Relaxed structures from a DFT study of HCOOH adsorbed on bare Ir(111)

They can include metastable forms and reference structures, such as a clean host or a free molecule. Learned potentials proposed many of the starting structures, and made any amorphous part.

A slab (CH2Ir64O2), relaxed in r2SCAN+rVV10 with the first 32 atoms held:
69
Lattice="10.8437 0 0 -5.4218 9.3909 0 0 0 24" pbc="T T F"
Ir 0 1.565 5
Ir 2.711 1.565 5
Ir 5.422 1.565 5
Ir 8.133 1.565 5
Ir -1.355 3.913 5
Ir 1.355 3.913 5
Ir 4.066 3.913 5
Ir 6.777 3.913 5
Ir -2.711 6.261 5
Ir 0 6.261 5
Ir 2.711 6.261 5
Ir 5.422 6.261 5
Ir -4.066 8.608 5
Ir -1.355 8.608 5
Ir 1.355 8.608 5
Ir 4.066 8.608 5
Ir 1.355 0.783 7.213
Ir 4.066 0.783 7.213
Ir 6.777 0.783 7.213
Ir 9.488 0.783 7.213
Ir 0 3.13 7.213
Ir 2.711 3.13 7.213
Ir 5.422 3.13 7.213
Ir 8.133 3.13 7.213
Ir -1.355 5.478 7.213
Ir 1.355 5.478 7.213
Ir 4.066 5.478 7.213
Ir 6.777 5.478 7.213
Ir -2.711 7.826 7.213
Ir 0 7.826 7.213
Ir 2.711 7.826 7.213
Ir 5.422 7.826 7.213
Ir -1.349 2.345 9.386
Ir 1.361 2.345 9.384
Ir 4.072 2.346 9.391
Ir 6.782 2.345 9.39
Ir -2.702 4.694 9.391
Ir 0.005 4.704 9.417
Ir 2.712 4.695 9.395
Ir 5.426 4.691 9.391
Ir -4.061 7.04 9.389
Ir -1.342 7.036 9.413
Ir 1.351 7.035 9.417
Ir 4.071 7.04 9.384
Ir -5.417 9.388 9.389
Ir -2.705 9.388 9.389
Ir 0.006 9.384 9.392
Ir 2.716 9.387 9.386
Ir 0.004 1.563 11.562
Ir 2.714 1.563 11.561
Ir 5.428 1.564 11.563
Ir 8.138 1.562 11.562
Ir -1.364 3.896 11.558
Ir 1.371 3.889 11.564
Ir 4.075 3.908 11.568
Ir 6.782 3.909 11.563
Ir -2.731 6.254 11.557
Ir 0.004 6.258 11.644
Ir 2.74 6.26 11.563
Ir 5.426 6.26 11.561
Ir -4.063 8.607 11.562
Ir -1.359 8.629 11.557
Ir 1.366 8.624 11.558
Ir 4.071 8.607 11.562
H 1.864 5.214 13.615
O -0.224 6.38 13.786
O 1.627 5.342 14.586
C 0.5 5.97 14.694
H 0.195 6.133 15.73

A slab (CH2Ir64O2), relaxed in rev-vdW-DF2 with the first 32 atoms held:
69
Lattice="10.9141 0 0 -5.4571 9.4519 0 0 0 24.156" pbc="T T F"
Ir 0 1.575 5.033
Ir 2.729 1.575 5.033
Ir 5.457 1.575 5.033
Ir 8.186 1.575 5.033
Ir -1.364 3.938 5.033
Ir 1.364 3.938 5.033
Ir 4.092 3.938 5.033
Ir 6.821 3.938 5.033
Ir -2.729 6.302 5.033
Ir 0 6.302 5.033
Ir 2.729 6.302 5.033
Ir 5.457 6.302 5.033
Ir -4.092 8.664 5.033
Ir -1.364 8.664 5.033
Ir 1.364 8.664 5.033
Ir 4.092 8.664 5.033
Ir 1.364 0.788 7.26
Ir 4.092 0.788 7.26
Ir 6.821 0.788 7.26
Ir 9.55 0.788 7.26
Ir 0 3.15 7.26
Ir 2.729 3.15 7.26
Ir 5.457 3.15 7.26
Ir 8.186 3.15 7.26
Ir -1.364 5.514 7.26
Ir 1.364 5.514 7.26
Ir 4.092 5.514 7.26
Ir 6.821 5.514 7.26
Ir -2.729 7.877 7.26
Ir 0 7.877 7.26
Ir 2.729 7.877 7.26
Ir 5.457 7.877 7.26
Ir -1.359 2.361 9.448
Ir 1.368 2.361 9.445
Ir -4.088 7.086 9.45
Ir 4.097 7.087 9.445
Ir -5.453 9.45 9.45
Ir -2.724 9.45 9.45
Ir 2.733 9.448 9.447
Ir 4.097 2.362 9.452
Ir 6.825 2.361 9.451
Ir -2.722 4.724 9.452
Ir 0.004 4.736 9.478
Ir 2.729 4.726 9.455
Ir 5.46 4.723 9.452
Ir -1.352 7.082 9.473
Ir 1.358 7.081 9.477
Ir 0.005 9.447 9.452
Ir 0.002 1.574 11.638
Ir 2.729 1.574 11.636
Ir 5.461 1.575 11.639
Ir 8.19 1.573 11.638
Ir -1.374 3.922 11.633
Ir 1.379 3.916 11.638
Ir 4.1 3.934 11.643
Ir 6.824 3.935 11.638
Ir -2.75 6.295 11.633
Ir 2.755 6.3 11.638
Ir 5.459 6.302 11.636
Ir -4.091 8.663 11.637
Ir -1.37 8.686 11.633
Ir 1.373 8.681 11.633
Ir 4.095 8.663 11.637
Ir 0.004 6.299 11.719
H 1.856 5.199 13.695
O -0.217 6.429 13.88
O 1.625 5.339 14.68
C 0.508 6.001 14.791
H 0.212 6.18 15.836

A slab (CH2Ir64O2), relaxed in vdW-DF2 with the first 32 atoms held:
69
Lattice="11.2731 0 0 -5.6365 9.7628 0 0 0 24.9504" pbc="T T F"
Ir 0 1.627 5.198
Ir 2.818 1.627 5.198
Ir 5.637 1.627 5.198
Ir 8.455 1.627 5.198
Ir -1.409 4.068 5.198
Ir 1.409 4.068 5.198
Ir 4.227 4.068 5.198
Ir 7.045 4.068 5.198
Ir -2.818 6.509 5.198
Ir 0 6.509 5.198
Ir 2.818 6.509 5.198
Ir 5.637 6.509 5.198
Ir -4.227 8.949 5.198
Ir -1.409 8.949 5.198
Ir 1.409 8.949 5.198
Ir 4.227 8.949 5.198
Ir 1.409 0.814 7.499
Ir 4.227 0.814 7.499
Ir 7.045 0.814 7.499
Ir 9.864 0.814 7.499
Ir 0 3.254 7.499
Ir 2.818 3.254 7.499
Ir 5.637 3.254 7.499
Ir 8.455 3.254 7.499
Ir -1.409 5.695 7.499
Ir 1.409 5.695 7.499
Ir 4.227 5.695 7.499
Ir 7.045 5.695 7.499
Ir -2.818 8.136 7.499
Ir 0 8.136 7.499
Ir 2.818 8.136 7.499
Ir 5.637 8.136 7.499
Ir 0.001 0 9.756
Ir 2.82 -0.001 9.755
Ir -1.406 2.441 9.753
Ir 1.41 2.44 9.751
Ir 4.229 2.442 9.758
Ir 7.047 2.44 9.757
Ir -2.814 4.882 9.758
Ir 0.002 4.894 9.788
Ir 2.816 4.883 9.761
Ir 5.637 4.879 9.758
Ir -4.226 7.321 9.755
Ir -1.4 7.317 9.78
Ir 1.4 7.315 9.787
Ir 4.229 7.322 9.75
Ir 0.002 9.759 9.758
Ir 2.82 9.76 9.753
Ir 0.001 1.627 12.02
Ir 2.818 1.627 12.019
Ir 5.64 1.627 12.021
Ir 8.458 1.626 12.02
Ir -1.421 4.05 12.015
Ir 1.425 4.043 12.021
Ir 4.233 4.064 12.025
Ir 7.047 4.065 12.021
Ir -2.845 6.503 12.013
Ir 2.848 6.508 12.02
Ir 5.637 6.51 12.019
Ir -4.226 8.949 12.019
Ir 4.228 8.948 12.02
Ir -1.418 8.975 12.013
Ir 1.419 8.969 12.015
Ir 0.003 6.507 12.097
H 1.873 5.436 14.297
O -0.232 6.651 14.409
O 1.623 5.587 15.253
C 0.477 6.249 15.337
H 0.185 6.426 16.375
